Relaxed structures: Rb2Cd2F4BrCl

Hydrostatic pressure was applied to Rb2Cd2F4BrCl. The atoms and the lattice relaxed at each pressure.

Rb2Cd2F4BrCl (I4mm), relaxed in PBEsol (our DFT code):
{"group": "I4mm", "cell": {"a": 5.96, "c": 13.139}, "sites": [["Br", "2a", 0, 0, 0.3884], ["Cd", "2a", 0, 0, 0.1941], ["Cd", "2a", 0, 0, 0.7003], ["Cl", "2a", 0, 0, 0.8868], ["F", "8c", 0.2488, 0.2488, 0.642], ["Rb", "4b", 0, 0.5, 0.0042]]}

Rb2Cd2F4BrCl (I4mm), relaxed in LDA (VASP):
{"group": "I4mm", "cell": {"a": 5.921, "c": 12.477}, "sites": [["Br", "2a", 0, 0, 0.3939], ["Cd", "2a", 0, 0, 0.191], ["Cd", "2a", 0, 0, 0.6997], ["Cl", "2a", 0, 0, 0.8949], ["F", "8c", 0.2482, 0.2482, 0.6406], ["Rb", "4b", 0, 0.5, 0.0022]]}

Rb2Cd2F4BrCl (I4mm), at 0.5 GPa, relaxed in PBEsol (our DFT code):
{"group": "I4mm", "cell": {"a": 5.955, "c": 12.939}, "sites": [["Br", "2a", 0, 0, 0.3902], ["Cd", "2a", 0, 0, 0.1933], ["Cd", "2a", 0, 0, 0.7002], ["Cl", "2a", 0, 0, 0.8894], ["F", "8c", 0.2486, 0.2486, 0.6418], ["Rb", "4b", 0, 0.5, 0.0029]]}

Rb2Cd2F4BrCl (I4mm), at 0.5 GPa, relaxed in r2SCAN (our DFT code):
{"group": "I4mm", "cell": {"a": 6.011, "c": 12.862}, "sites": [["Br", "2a", 0, 0, 0.3903], ["Cd", "2a", 0, 0, 0.1897], ["Cd", "2a", 0, 0, 0.6981], ["Cl", "2a", 0, 0, 0.8912], ["F", "8c", 0.2485, 0.2485, 0.643], ["Rb", "4b", 0, 0.5, 0.0025]]}

Rb2Cd2F4BrCl (I4mm), at 0.5 GPa, relaxed in WC (SIESTA):
{"group": "I4mm", "cell": {"a": 5.991, "c": 12.775}, "sites": [["Br", "2a", 0, 0, 0.3926], ["Cd", "2a", 0, 0, 0.1919], ["Cd", "2a", 0, 0, 0.7001], ["Cl", "2a", 0, 0, 0.8933], ["F", "8c", 0.2483, 0.2483, 0.6404], ["Rb", "4b", 0, 0.5, 0.0032]]}

Rb2Cd2F4BrCl (I4mm), at 1 GPa, relaxed in PBEsol (our DFT code):
{"group": "I4mm", "cell": {"a": 5.961, "c": 12.691}, "sites": [["Br", "2a", 0, 0, 0.3924], ["Cd", "2a", 0, 0, 0.1919], ["Cd", "2a", 0, 0, 0.6997], ["Cl", "2a", 0, 0, 0.8925], ["F", "8c", 0.2485, 0.2485, 0.6417], ["Rb", "4b", 0, 0.5, 0.0014]]}

Rb2Cd2F4BrCl (I4mm), at 2 GPa, relaxed in PBEsol (our DFT code):
{"group": "I4mm", "cell": {"a": 6.243, "c": 10.693}, "sites": [["Br", "2a", 0, 0, 0.4106], ["Cd", "2a", 0, 0, 0.1679], ["Cd", "2a", 0, 0, 0.6797], ["Cl", "2a", 0, 0, 0.915], ["F", "8c", 0.2487, 0.2487, 0.6493], ["Rb", "4b", 0, 0.5, 0.4878]]}

Rb2Cd2F4BrCl (I4mm), at 2 GPa, relaxed in LDA (VASP):
{"group": "I4mm", "cell": {"a": 6.166, "c": 10.541}, "sites": [["Br", "2a", 0, 0, 0.4115], ["Cd", "2a", 0, 0, 0.1684], ["Cd", "2a", 0, 0, 0.6807], ["Cl", "2a", 0, 0, 0.916], ["F", "8c", 0.2486, 0.2486, 0.6477], ["Rb", "4b", 0, 0.5, 0.4893]]}

Rb2Cd2F4BrCl (I4mm), at 2 GPa, relaxed in r2SCAN (our DFT code):
{"group": "I4mm", "cell": {"a": 6.261, "c": 10.826}, "sites": [["Br", "2a", 0, 0, 0.409], ["Cd", "2a", 0, 0, 0.1668], ["Cd", "2a", 0, 0, 0.6786], ["Cl", "2a", 0, 0, 0.9139], ["F", "8c", 0.2488, 0.2488, 0.6502], ["Rb", "4b", 0, 0.5, 0.4885]]}

Rb2Cd2F4BrCl (I4mm), at 2 GPa, relaxed in WC (SIESTA):
{"group": "I4mm", "cell": {"a": 6.24, "c": 10.798}, "sites": [["Br", "2a", 0, 0, 0.4111], ["Cd", "2a", 0, 0, 0.1705], ["Cd", "2a", 0, 0, 0.6824], ["Cl", "2a", 0, 0, 0.916], ["F", "8c", 0.2485, 0.2485, 0.6468], ["Rb", "4b", 0, 0.5, 0.4895]]}
